Relaxed structures from a DFT study of these cases:
- tricarbonyl(2,3-dimethylbutadiene)ruthenium adsorbed on wurtzite CoO(0001) with 5.7 bridging OH per nm² (a model of cobalt's native oxide)
- the reaction Ru(dmbd)(CO)3 → C9H9O3Ru* + H* (by C-H scission; Ru(dmbd)(CO)3 = tricarbonyl(2,3-dimethylbutadiene)ruthenium) on wurtzite CoO(0001) with 5.7 bridging OH per nm² (a model of cobalt's native oxide)
- the reaction Ru(dmbd)(CO)3 → Ru(dmbd)(CO)2* + CO (Ru(dmbd)(CO)3 = tricarbonyl(2,3-dimethylbutadiene)ruthenium) on wurtzite CoO(0001) with 5.7 bridging OH per nm² (a model of cobalt's native oxide)
- the reaction O-H* + Ru(dmbd)(CO)3 → O-Ru(CO)3(dmbd·H)* (Ru(dmbd)(CO)3 = tricarbonyl(2,3-dimethylbutadiene)ruthenium) on wurtzite CoO(0001) with 5.7 bridging OH per nm² (a model of cobalt's native oxide)

They can include metastable forms and reference structures, such as a clean host or a free molecule. Learned potentials proposed many of the starting structures, and made any amorphous part.

A slab (C9Co48H26O59Ru), relaxed in r2SCAN+rVV10 with the first 40 atoms held:
143
Lattice="12.7368 0 0 -6.3684 11.0304 0 0 0 30" pbc="T T F"
H 1.754 0.906 6.001
H 8.122 0.905 6.001
H 0.161 3.662 6
H 6.529 3.664 6.001
H -1.429 6.42 6.001
H 4.937 6.42 6.001
H -3.023 9.176 6.001
H 3.343 9.178 6.001
O 1.616 0.842 6.953
O 7.983 0.842 6.953
O 4.662 0.851 7.036
O 11.029 0.853 7.035
O 0.023 3.598 6.952
O 3.07 3.609 7.035
O 6.391 3.6 6.953
O 9.437 3.61 7.036
O -1.568 6.356 6.953
O 1.477 6.366 7.036
O 4.799 6.357 6.953
O 7.845 6.368 7.035
O -3.161 9.113 6.953
O -0.115 9.124 7.035
O 3.206 9.114 6.953
O 6.253 9.126 7.036
Co -0.131 1.685 7.573
Co 6.238 1.686 7.574
Co -1.722 4.443 7.574
Co 4.645 4.444 7.574
Co -3.314 7.199 7.574
Co 3.053 7.201 7.574
Co -4.906 9.958 7.574
Co 1.46 9.959 7.574
Co 3.228 1.888 7.74
Co 9.595 1.89 7.74
Co 1.635 4.645 7.739
Co 8.002 4.647 7.74
Co 0.044 7.403 7.741
Co 6.411 7.405 7.74
Co -1.55 10.16 7.74
Co 4.818 10.162 7.739
O 6.353 1.771 9.517
O -0.083 1.902 9.514
O 4.754 4.535 9.513
O -1.669 4.657 9.511
O 3.166 7.295 9.514
O -3.264 7.416 9.509
O 1.573 10.054 9.517
O -4.86 10.179 9.51
O 3.249 1.792 9.705
O 9.536 1.916 9.705
O 1.658 4.549 9.704
O 7.952 4.677 9.698
O 0.067 7.311 9.703
O 6.349 7.436 9.698
O -1.524 10.067 9.703
O 4.765 10.199 9.701
Co 1.52 0.995 10.14
Co 6.36 3.624 10.12
Co -0.069 3.748 10.142
Co 4.765 6.379 10.138
Co -1.661 6.505 10.13
Co 3.177 9.143 10.129
Co -3.255 9.268 10.121
Co 7.953 0.863 10.157
Co 4.832 0.872 10.403
Co 11.127 1.015 10.395
Co 3.242 3.627 10.403
Co 9.539 3.767 10.385
Co 1.651 6.386 10.393
Co 7.94 6.528 10.374
Co 0.059 9.146 10.4
Co 6.351 9.285 10.384
O 6.449 3.437 12.021
O 4.849 6.176 12.04
O -1.747 6.611 12.044
O 3.273 8.945 12.031
O -3.346 9.367 12.033
O 8.051 0.662 12.067
O 1.429 1.093 12.055
O -0.155 3.858 12.059
O 4.901 0.774 12.403
O 11.086 1.084 12.397
O 3.317 3.533 12.399
O 9.503 3.843 12.38
O 1.718 6.297 12.392
O 7.884 6.592 12.367
O 0.135 9.055 12.398
O 6.313 9.339 12.379
Co 6.563 1.691 12.829
Co 7.783 4.68 12.84
Co -1.627 4.842 12.848
Co -3.243 7.58 12.812
Co -4.818 10.34 12.841
Co 3.168 1.634 12.899
Co 9.372 1.93 12.868
Co -0.034 2.081 12.856
Co 1.594 4.396 12.874
Co 4.984 4.435 12.865
Co -0.007 7.159 12.873
Co 3.384 7.198 12.851
Co 6.173 7.426 12.865
Co -1.615 9.9 12.871
Co 1.814 9.938 12.878
Co 4.609 10.191 12.85
O 2.52 0.32 14.238
O 7.929 2.094 14.239
O 0.951 3.118 14.245
O -2.27 8.577 14.213
O 6.385 4.746 14.253
O -0.652 5.882 14.252
O 4.756 7.508 14.259
O 3.23 10.215 14.276
H 7.755 2.91 14.727
H -0.065 5.38 14.828
H 6.256 5.495 14.846
H -1.727 8.04 14.802
H 4.615 8.288 14.807
H -3.27 10.87 14.842
H 1.536 2.647 14.85
H -0.213 9.696 14.934
H 3.13 10.943 14.898
H 7.155 0.187 15.158
O 4.34 2.501 15.563
C 0.26 10.39 15.622
C 4.73 1.645 16.224
H -0.019 7.856 16.411
H 7.795 1.422 16.511
H 1.707 7.932 16.736
C 0.735 9.816 16.848
C 0.733 8.331 17.044
O -3.184 9.199 17.219
C -2.339 9.972 17.215
Ru 5.454 0.223 17.273
C 7.471 1.096 17.492
C 1.169 10.736 17.847
H 0.558 8.03 18.076
H 7.659 1.806 18.29
C 4.917 0.807 19.01
H 2.702 10.066 19.166
C 1.634 10.302 19.204
H 1.111 9.421 19.572
H 7.872 0.077 19.927
O 4.64 1.176 20.059

A slab (C9Co48H26O59Ru), relaxed in r2SCAN+rVV10 with the first 40 atoms held:
143
Lattice="12.7368 0 0 -6.3684 11.0304 0 0 0 30" pbc="T T F"
H 1.754 0.906 6.001
H 8.122 0.905 6.001
H 0.161 3.662 6
H 6.529 3.664 6.001
H -1.429 6.42 6.001
H 4.937 6.42 6.001
H -3.023 9.176 6.001
H 3.343 9.178 6.001
O 1.616 0.842 6.953
O 7.983 0.842 6.953
O 4.662 0.851 7.036
O 11.029 0.853 7.035
O 0.023 3.598 6.952
O 3.07 3.609 7.035
O 6.391 3.6 6.953
O 9.437 3.61 7.036
O -1.568 6.356 6.953
O 1.477 6.366 7.036
O 4.799 6.357 6.953
O 7.845 6.368 7.035
O -3.161 9.113 6.953
O -0.115 9.124 7.035
O 3.206 9.114 6.953
O 6.253 9.126 7.036
Co -0.131 1.685 7.573
Co 6.238 1.686 7.574
Co -1.722 4.443 7.574
Co 4.645 4.444 7.574
Co -3.314 7.199 7.574
Co 3.053 7.201 7.574
Co -4.906 9.958 7.574
Co 1.46 9.959 7.574
Co 3.228 1.888 7.74
Co 9.595 1.89 7.74
Co 1.635 4.645 7.739
Co 8.002 4.647 7.74
Co 0.044 7.403 7.741
Co 6.411 7.405 7.74
Co -1.55 10.16 7.74
Co 4.818 10.162 7.739
O 6.33 1.79 9.512
O -0.086 1.893 9.522
O 4.749 4.532 9.517
O -1.643 4.622 9.528
O 3.194 7.308 9.502
O -3.239 7.392 9.525
O 1.587 10.058 9.506
O -4.858 10.18 9.521
O 3.219 1.789 9.709
O 9.504 1.924 9.682
O 1.626 4.531 9.711
O 7.957 4.674 9.699
O 0.022 7.301 9.7
O 6.377 7.425 9.702
O -1.552 10.076 9.695
O 4.782 10.17 9.687
Co 7.927 0.873 10.138
Co 6.364 3.636 10.136
Co 4.785 6.381 10.137
Co 3.188 9.15 10.143
Co -3.266 9.245 10.136
Co 1.503 0.982 10.174
Co -0.081 3.715 10.224
Co -1.669 6.452 10.202
Co 11.087 0.989 10.324
Co 1.651 6.401 10.31
Co 0.05 9.159 10.337
Co 4.819 0.881 10.387
Co 3.231 3.627 10.392
Co 9.544 3.765 10.399
Co 7.959 6.514 10.407
Co 6.357 9.27 10.404
O 7.992 0.672 12.036
O 6.477 3.438 12.036
O 4.876 6.184 12.04
O 3.295 8.979 12.037
O 1.4 1.153 12.106
O -1.749 6.441 12.13
O -3.357 9.346 12.053
O -0.097 3.82 12.17
O 10.983 1.039 12.281
O 1.763 6.363 12.284
O 0.117 9.083 12.318
O 4.89 0.791 12.383
O 3.324 3.538 12.4
O 9.546 3.827 12.365
O 7.929 6.572 12.401
O 6.329 9.328 12.388
Co 0.011 7.184 12.741
Co 9.336 1.919 12.845
Co -0.163 2.004 12.787
Co 1.631 4.497 12.797
Co 3.415 7.231 12.829
Co -3.182 7.555 12.846
Co -1.603 9.911 12.834
Co 1.781 9.958 12.83
Co 3.172 1.643 12.877
Co 6.548 1.701 12.867
Co 5.006 4.441 12.852
Co 7.839 4.647 12.896
Co 6.217 7.417 12.871
Co -4.817 10.34 12.865
Co 4.61 10.16 12.995
Co -1.56 4.751 13.132
O 2.606 0.315 14.241
O -2.182 8.601 14.211
O 7.946 2.005 14.251
O 6.378 4.741 14.258
O -0.412 6.115 14.296
O 4.778 7.509 14.256
O 3.085 10.214 14.285
C -0.34 1.327 14.527
O 1.241 3.768 14.585
O 12.272 0.137 14.665
H -1.553 8.084 14.73
H -3.129 10.812 14.737
H 7.859 2.761 14.844
H 6.262 5.502 14.839
H 0.321 5.688 14.756
H 2.027 3.287 14.86
C -1.894 4.087 14.871
H 4.651 8.253 14.856
H 2.937 10.948 14.893
O 9.818 4.531 15.291
Ru -0.454 2.901 15.764
H 2.022 5.374 16.21
H 2.964 1.882 16.269
H 3.205 3.641 16.427
C 10.813 2.03 16.456
O 9.913 1.458 16.879
C 2.804 2.752 16.912
C 1.443 5.427 17.132
H 0.753 6.267 17.065
H 1.069 0.756 17.182
C 1.357 2.865 17.293
C 0.701 4.158 17.425
C 0.614 1.699 17.464
C -0.653 4.198 17.737
H -1.177 5.142 17.656
H 3.396 2.595 17.82
H 2.142 5.632 17.949
H -0.192 1.63 18.182
H -1.122 3.457 18.369

A slab (C9Co48H26O59Ru), relaxed in r2SCAN+rVV10 with the first 40 atoms held:
143
Lattice="12.7368 0 0 -6.3684 11.0304 0 0 0 30" pbc="T T F"
H 1.754 0.906 6.001
H 8.122 0.905 6.001
H 0.161 3.662 6
H 6.529 3.664 6.001
H -1.429 6.42 6.001
H 4.937 6.42 6.001
H -3.023 9.176 6.001
H 3.343 9.178 6.001
O 1.616 0.842 6.953
O 7.983 0.842 6.953
O 4.662 0.851 7.036
O 11.029 0.853 7.035
O 0.023 3.598 6.952
O 3.07 3.609 7.035
O 6.391 3.6 6.953
O 9.437 3.61 7.036
O -1.568 6.356 6.953
O 1.477 6.366 7.036
O 4.799 6.357 6.953
O 7.845 6.368 7.035
O -3.161 9.113 6.953
O -0.115 9.124 7.035
O 3.206 9.114 6.953
O 6.253 9.126 7.036
Co -0.131 1.685 7.573
Co 6.238 1.686 7.574
Co -1.722 4.443 7.574
Co 4.645 4.444 7.574
Co -3.314 7.199 7.574
Co 3.053 7.201 7.574
Co -4.906 9.958 7.574
Co 1.46 9.959 7.574
Co 3.228 1.888 7.74
Co 9.595 1.89 7.74
Co 1.635 4.645 7.739
Co 8.002 4.647 7.74
Co 0.044 7.403 7.741
Co 6.411 7.405 7.74
Co -1.55 10.16 7.74
Co 4.818 10.162 7.739
O -0.05 1.846 9.515
O 6.342 1.788 9.512
O 4.75 4.545 9.512
O -1.64 4.607 9.516
O 3.162 7.303 9.511
O -3.237 7.362 9.516
O -4.827 10.121 9.517
O 1.567 10.06 9.513
O 3.235 1.843 9.703
O 9.557 1.904 9.703
O 1.643 4.599 9.701
O 7.964 4.662 9.703
O 0.049 7.359 9.704
O 6.371 7.417 9.705
O -1.542 10.116 9.704
O 4.78 10.175 9.704
Co 1.565 0.944 10.126
Co 7.945 0.876 10.12
Co 6.353 3.633 10.122
Co -0.026 3.7 10.124
Co 4.761 6.389 10.128
Co -1.621 6.461 10.126
Co 3.17 9.147 10.122
Co -3.212 9.215 10.125
Co 4.808 0.919 10.422
Co 11.139 0.989 10.39
Co 3.216 3.676 10.421
Co 9.547 3.749 10.388
Co 1.626 6.433 10.414
Co 7.953 6.504 10.393
Co 0.031 9.192 10.422
Co 6.362 9.261 10.391
O 8.025 0.691 12.027
O 1.538 0.9 12.046
O 6.43 3.444 12.027
O -0.052 3.649 12.043
O 4.832 6.194 12.034
O -1.657 6.415 12.045
O 3.248 8.952 12.03
O -3.243 9.161 12.045
O 4.823 0.894 12.397
O 11.08 1.036 12.397
O 3.229 3.649 12.396
O 9.49 3.801 12.393
O 1.637 6.405 12.387
O 7.892 6.552 12.4
O 0.049 9.167 12.399
O 6.305 9.306 12.398
Co 6.534 1.691 12.823
Co 0.047 1.888 12.767
Co 4.94 4.44 12.834
Co -1.541 4.648 12.758
Co 3.345 7.198 12.833
Co -3.144 7.402 12.782
Co 1.765 9.965 12.811
Co -4.729 10.164 12.759
Co 9.363 1.893 12.863
Co 7.767 4.643 12.872
Co 6.171 7.395 12.875
Co 4.586 10.154 12.867
Co 3.089 1.767 13.045
Co 1.495 4.521 13.038
Co -0.099 7.27 13.026
Co -1.699 10.032 13.032
O 1.417 2.652 14.098
O -0.166 5.403 14.085
O -1.768 8.161 14.097
O -3.361 10.93 14.085
O 7.927 1.994 14.254
O 6.329 4.723 14.257
O 4.733 7.491 14.259
O 3.148 10.264 14.258
H 9.395 0.032 14.785
H 7.785 2.78 14.795
H 6.191 5.486 14.829
H 4.619 8.269 14.817
H 1.294 2.637 15.05
H -0.362 5.363 15.025
H -3.527 10.841 15.027
H -1.843 8.151 15.058
H -0.136 10.069 15.065
H 0.729 8.171 15.15
H 2.304 8.522 15.834
H 7.083 0.362 15.85
H 5.333 0.266 15.979
C 1.345 8.037 16.044
C -0.123 10.696 15.961
H 1.523 6.971 16.186
O -1.648 5.529 16.814
O -3.9 9.562 16.808
C -1.577 6.594 17.243
C -2.954 9.062 17.23
C 0.024 9.897 17.216
C 0.719 8.65 17.259
Ru -1.364 8.336 17.989
H 5.154 0.172 18.39
H 1.138 6.971 18.533
C 0.747 7.982 18.529
C -0.565 10.336 18.452
H 0.957 8.54 19.433
H -0.002 10.274 19.375
C -2.03 7.99 19.754
O -2.381 7.808 20.826

A slab (C9Co48H26O59Ru), relaxed in r2SCAN+rVV10 with the first 40 atoms held:
143
Lattice="12.7368 0 0 -6.3684 11.0304 0 0 0 30" pbc="T T F"
H 1.754 0.906 6.001
H 8.122 0.905 6.001
H 0.161 3.662 6
H 6.529 3.664 6.001
H -1.429 6.42 6.001
H 4.937 6.42 6.001
H -3.023 9.176 6.001
H 3.343 9.178 6.001
O 1.616 0.842 6.953
O 7.983 0.842 6.953
O 4.662 0.851 7.036
O 11.029 0.853 7.035
O 0.023 3.598 6.952
O 3.07 3.609 7.035
O 6.391 3.6 6.953
O 9.437 3.61 7.036
O -1.568 6.356 6.953
O 1.477 6.366 7.036
O 4.799 6.357 6.953
O 7.845 6.368 7.035
O -3.161 9.113 6.953
O -0.115 9.124 7.035
O 3.206 9.114 6.953
O 6.253 9.126 7.036
Co -0.131 1.685 7.573
Co 6.238 1.686 7.574
Co -1.722 4.443 7.574
Co 4.645 4.444 7.574
Co -3.314 7.199 7.574
Co 3.053 7.201 7.574
Co -4.906 9.958 7.574
Co 1.46 9.959 7.574
Co 3.228 1.888 7.74
Co 9.595 1.89 7.74
Co 1.635 4.645 7.739
Co 8.002 4.647 7.74
Co 0.044 7.403 7.741
Co 6.411 7.405 7.74
Co -1.55 10.16 7.74
Co 4.818 10.162 7.739
O 6.355 1.782 9.511
O -0.085 1.902 9.515
O 4.759 4.538 9.514
O -1.673 4.654 9.515
O 3.168 7.291 9.515
O -3.266 7.409 9.513
O 1.58 10.051 9.512
O -4.861 10.172 9.513
O 3.248 1.793 9.701
O 9.548 1.925 9.701
O 1.651 4.546 9.704
O 7.947 4.681 9.701
O 0.064 7.302 9.703
O 6.359 7.438 9.704
O -1.527 10.062 9.7
O 4.766 10.196 9.703
Co 7.961 0.871 10.126
Co 1.517 0.991 10.127
Co 6.362 3.628 10.136
Co 4.772 6.384 10.139
Co -1.664 6.499 10.139
Co 3.181 9.138 10.136
Co -3.257 9.258 10.123
Co -0.076 3.746 10.155
Co 4.838 0.872 10.381
Co 11.127 1.013 10.4
Co 3.242 3.63 10.39
Co 9.532 3.771 10.397
Co 1.651 6.383 10.393
Co 7.943 6.525 10.397
Co 0.062 9.142 10.382
Co 6.349 9.284 10.394
O 8.055 0.671 12.025
O 1.444 1.088 12.046
O 6.456 3.419 12.038
O 4.866 6.182 12.042
O 3.273 8.935 12.041
O -3.339 9.359 12.038
O -0.16 3.845 12.073
O -1.748 6.611 12.054
O 4.911 0.77 12.374
O 11.09 1.072 12.399
O 3.323 3.534 12.387
O 9.489 3.842 12.385
O 1.727 6.288 12.392
O 7.903 6.592 12.396
O 0.135 9.048 12.378
O 6.306 9.35 12.396
Co 6.574 1.669 12.843
Co -0.028 2.057 12.848
Co -3.221 7.59 12.847
Co -1.591 9.902 12.847
Co 1.796 9.953 12.837
Co -4.811 10.339 12.824
Co 3.188 1.634 12.858
Co 9.368 1.918 12.891
Co 1.592 4.389 12.872
Co 4.988 4.434 12.853
Co 7.781 4.671 12.87
Co -1.632 4.841 12.869
Co 0 7.153 12.867
Co 3.392 7.189 12.857
Co 6.189 7.432 12.874
Co 4.586 10.19 12.871
O 2.584 0.313 14.224
O 0.991 3.078 14.232
O -2.24 8.638 14.237
O 7.924 1.94 14.269
O 6.361 4.739 14.261
O -0.639 5.895 14.253
O 4.768 7.506 14.265
O 3.15 10.281 14.262
H -3.172 10.803 14.739
H 9.333 0.037 14.791
H 1.593 2.612 14.823
H 6.221 5.496 14.841
H -1.656 8.145 14.823
H 4.625 8.259 14.849
H 7.797 2.692 14.858
H -0.034 5.446 14.853
O 10.668 2.978 14.98
H 0.601 0.109 15.544
H 5.241 10.722 15.64
C -1.558 2.859 16.008
C 6.186 10.737 16.188
H 6.449 9.695 16.407
H 2.218 0.948 16.544
O 1.289 4.844 17.037
C 0.534 4.017 17.29
H 10.253 0.337 17.477
C 12.4 0.46 17.476
C 2.169 0.987 17.632
Ru -0.725 2.635 17.692
H 2.65 0.081 18.016
H 2.753 1.837 17.984
C 11.105 0.66 18.067
C 0.766 1.06 18.153
C -1.941 3.626 18.792
H 10.97 0.544 19.135
C 0.456 1.79 19.352
O 10.063 4.178 19.476
H 1.264 2.369 19.784
H -0.228 1.373 20.081

A slab (C9Co48H26O59Ru, net moment 2 μB), relaxed in r2SCAN+rVV10 with the first 40 atoms held:
143
Lattice="12.7368 0 0 -6.3684 11.0304 0 0 0 30" pbc="T T F"
H 1.754 0.906 6.001
H 8.122 0.905 6.001
H 0.161 3.662 6
H 6.529 3.664 6.001
H -1.429 6.42 6.001
H 4.937 6.42 6.001
H -3.023 9.176 6.001
H 3.343 9.178 6.001
O 1.616 0.842 6.953
O 7.983 0.842 6.953
O 4.662 0.851 7.036
O 11.029 0.853 7.035
O 0.023 3.598 6.952
O 3.07 3.609 7.035
O 6.391 3.6 6.953
O 9.437 3.61 7.036
O -1.568 6.356 6.953
O 1.477 6.366 7.036
O 4.799 6.357 6.953
O 7.845 6.368 7.035
O -3.161 9.113 6.953
O -0.115 9.124 7.035
O 3.206 9.114 6.953
O 6.253 9.126 7.036
Co -0.131 1.685 7.573
Co 6.238 1.686 7.574
Co -1.722 4.443 7.574
Co 4.645 4.444 7.574
Co -3.314 7.199 7.574
Co 3.053 7.201 7.574
Co -4.906 9.958 7.574
Co 1.46 9.959 7.574
Co 3.228 1.888 7.74
Co 9.595 1.89 7.74
Co 1.635 4.645 7.739
Co 8.002 4.647 7.74
Co 0.044 7.403 7.741
Co 6.411 7.405 7.74
Co -1.55 10.16 7.74
Co 4.818 10.162 7.739
O 6.366 1.762 9.505
O -0.051 1.866 9.519
O 4.79 4.535 9.498
O -1.672 4.66 9.513
O 3.177 7.303 9.508
O -3.268 7.453 9.523
O 1.576 10.028 9.515
O -4.851 10.141 9.528
O 3.224 1.78 9.702
O 9.561 1.909 9.696
O 1.638 4.552 9.686
O 7.957 4.664 9.692
O 0.043 7.299 9.696
O 6.37 7.459 9.687
O -1.596 10.025 9.71
O 4.766 10.175 9.698
Co 7.974 0.854 10.115
Co 6.381 3.608 10.134
Co -0.079 3.722 10.127
Co 4.798 6.387 10.1
Co -1.692 6.51 10.146
Co 3.184 9.14 10.145
Co 1.521 0.932 10.193
Co 4.829 0.846 10.345
Co 3.245 3.644 10.329
Co -3.309 9.258 10.335
Co 11.143 0.989 10.401
Co 9.546 3.757 10.392
Co 1.641 6.39 10.363
Co 7.952 6.524 10.365
Co 0.017 9.141 10.374
Co 6.367 9.279 10.44
O 8.1 0.64 12.005
O 6.463 3.383 12.022
O -0.156 3.808 12.038
O 4.927 6.198 11.982
O 3.281 8.915 12.022
O 1.486 0.982 12.105
O -1.781 6.616 12.054
O 4.975 0.721 12.318
O 3.353 3.59 12.3
O 1.723 6.288 12.345
O 7.931 6.514 12.327
O -3.452 9.41 12.251
O 11.136 1.037 12.38
O 9.523 3.789 12.383
O 0.144 9.038 12.357
O 6.304 9.371 12.381
Co 3.268 1.674 12.69
Co 6.612 1.638 12.828
Co 0.038 2.029 12.839
Co 1.603 4.386 12.822
Co 5.015 4.46 12.815
Co -1.616 4.82 12.823
Co -0.009 7.142 12.833
Co 3.405 7.148 12.801
Co 1.796 9.932 12.813
Co 9.429 1.868 12.875
Co 7.805 4.627 12.851
Co 6.249 7.418 12.91
Co -1.629 9.879 12.878
Co 4.626 10.142 12.897
Co -3.261 7.557 12.955
Co -4.893 10.466 13.371
O 7.976 1.943 14.231
O 1.057 3.097 14.19
O 6.38 4.712 14.228
O -0.601 5.833 14.2
O 4.739 7.364 14.214
O 3.145 10.244 14.203
O 2.806 0.747 14.305
O -2.06 8.526 14.25
O 7.795 8.011 14.615
H 1.71 2.568 14.67
H -1.41 7.992 14.724
C -5.109 9.201 14.678
H 3.493 0.35 14.847
H 7.847 2.686 14.832
H -0.009 5.333 14.774
H 6.263 5.468 14.816
H 3.016 10.978 14.816
H 4.58 7.997 14.919
O 11.294 1.633 15.323
C 12.135 0.839 15.414
Ru -5.853 10.497 16.134
H -2.284 9.839 16.152
H 2.99 2.17 16.538
C 5.419 9.414 16.523
H 4.29 0.517 16.643
C -2.461 10.572 16.944
O 4.545 8.795 16.952
H 1.445 2.815 17.106
H -4.109 8.46 17.175
C 2.257 2.126 17.344
C -3.903 10.594 17.345
C -4.613 9.353 17.532
C 1.719 0.745 17.564
H -1.868 10.251 17.807
C 0.366 0.537 18.021
H -0.271 1.415 18.058
H 2.737 2.491 18.258
H -5.182 9.195 18.442
H -6.19 10.865 18.827

A slab (C9Co48H26O59Ru), relaxed in r2SCAN+rVV10 with the first 40 atoms held:
143
Lattice="12.7368 0 0 -6.3684 11.0304 0 0 0 30" pbc="T T F"
H 1.754 0.906 6.001
H 8.122 0.905 6.001
H 0.161 3.662 6
H 6.529 3.664 6.001
H -1.429 6.42 6.001
H 4.937 6.42 6.001
H -3.023 9.176 6.001
H 3.343 9.178 6.001
O 1.616 0.842 6.953
O 7.983 0.842 6.953
O 4.662 0.851 7.036
O 11.029 0.853 7.035
O 0.023 3.598 6.952
O 3.07 3.609 7.035
O 6.391 3.6 6.953
O 9.437 3.61 7.036
O -1.568 6.356 6.953
O 1.477 6.366 7.036
O 4.799 6.357 6.953
O 7.845 6.368 7.035
O -3.161 9.113 6.953
O -0.115 9.124 7.035
O 3.206 9.114 6.953
O 6.253 9.126 7.036
Co -0.131 1.685 7.573
Co 6.238 1.686 7.574
Co -1.722 4.443 7.574
Co 4.645 4.444 7.574
Co -3.314 7.199 7.574
Co 3.053 7.201 7.574
Co -4.906 9.958 7.574
Co 1.46 9.959 7.574
Co 3.228 1.888 7.74
Co 9.595 1.89 7.74
Co 1.635 4.645 7.739
Co 8.002 4.647 7.74
Co 0.044 7.403 7.741
Co 6.411 7.405 7.74
Co -1.55 10.16 7.74
Co 4.818 10.162 7.739
O 6.354 1.781 9.514
O -0.084 1.901 9.512
O 4.759 4.535 9.515
O -1.675 4.658 9.512
O 3.168 7.294 9.514
O -3.27 7.412 9.511
O 1.575 10.053 9.513
O -4.861 10.176 9.513
O 3.248 1.794 9.703
O 9.545 1.922 9.703
O 1.656 4.55 9.702
O 7.95 4.681 9.703
O 0.062 7.309 9.703
O 6.357 7.437 9.704
O -1.525 10.069 9.701
O 4.766 10.197 9.702
Co 7.956 0.869 10.134
Co 1.518 0.994 10.134
Co 6.363 3.627 10.137
Co -0.073 3.748 10.134
Co 4.77 6.382 10.135
Co -1.665 6.505 10.133
Co 3.178 9.142 10.132
Co -3.254 9.262 10.117
Co 4.837 0.875 10.392
Co 11.13 1.013 10.398
Co 3.241 3.63 10.396
Co 9.536 3.77 10.393
Co 1.649 6.388 10.39
Co 7.941 6.527 10.398
Co 0.059 9.146 10.393
Co 6.349 9.285 10.393
O 8.053 0.666 12.036
O 6.456 3.424 12.04
O -0.162 3.848 12.048
O 4.858 6.179 12.039
O -1.753 6.605 12.047
O 3.271 8.941 12.035
O -3.334 9.354 12.03
O 1.436 1.102 12.051
O 4.913 0.785 12.388
O 11.094 1.077 12.399
O 3.312 3.539 12.395
O 9.494 3.834 12.391
O 1.714 6.298 12.386
O 7.897 6.594 12.398
O 0.127 9.053 12.389
O 6.306 9.348 12.393
Co -1.63 4.831 12.847
Co 3.381 7.191 12.845
Co -3.22 7.585 12.842
Co 1.795 9.947 12.848
Co -4.805 10.34 12.8
Co 3.183 1.64 12.878
Co 6.582 1.678 12.854
Co 9.377 1.917 12.867
Co -0.031 2.079 12.86
Co 1.582 4.401 12.869
Co 4.982 4.433 12.856
Co 7.78 4.675 12.87
Co -0.015 7.156 12.878
Co 6.177 7.428 12.873
Co -1.601 9.918 12.872
Co 4.589 10.19 12.87
O 2.56 0.312 14.202
O 0.934 3.135 14.243
O -0.651 5.863 14.238
O -2.238 8.624 14.223
O 7.96 1.979 14.261
O 6.362 4.741 14.26
O 4.745 7.507 14.26
O 3.163 10.261 14.263
H 9.368 0.001 14.819
H 7.819 2.732 14.845
H -0.067 5.369 14.825
H -1.652 8.175 14.843
H 4.588 8.278 14.818
H -3.252 10.857 14.823
H 1.526 2.716 14.877
H 6.22 5.489 14.852
H -5.036 8.959 15.157
H -6.01 10.83 15.2
H 6.757 7.711 15.979
H 5.163 10.571 15.996
H -4.214 7.721 16.108
C 7.638 8.357 16.067
C 6.159 11.013 16.114
H -0.34 1.061 16.218
O 2.827 2.454 16.639
O -1.225 9.559 16.937
C 2.753 1.427 17.15
C -5.218 9.192 17.305
C -2.205 10.035 17.298
C -5.915 10.435 17.328
Ru -3.82 10.767 18.013
H -3.956 7.92 18.495
C -4.608 8.785 18.545
C 0.451 0.109 18.579
H 0.06 1.121 18.561
H 7.573 8.862 19.471
H -6.116 10.608 19.502
C 3.23 0.185 19.742
O 3.581 0.436 20.801
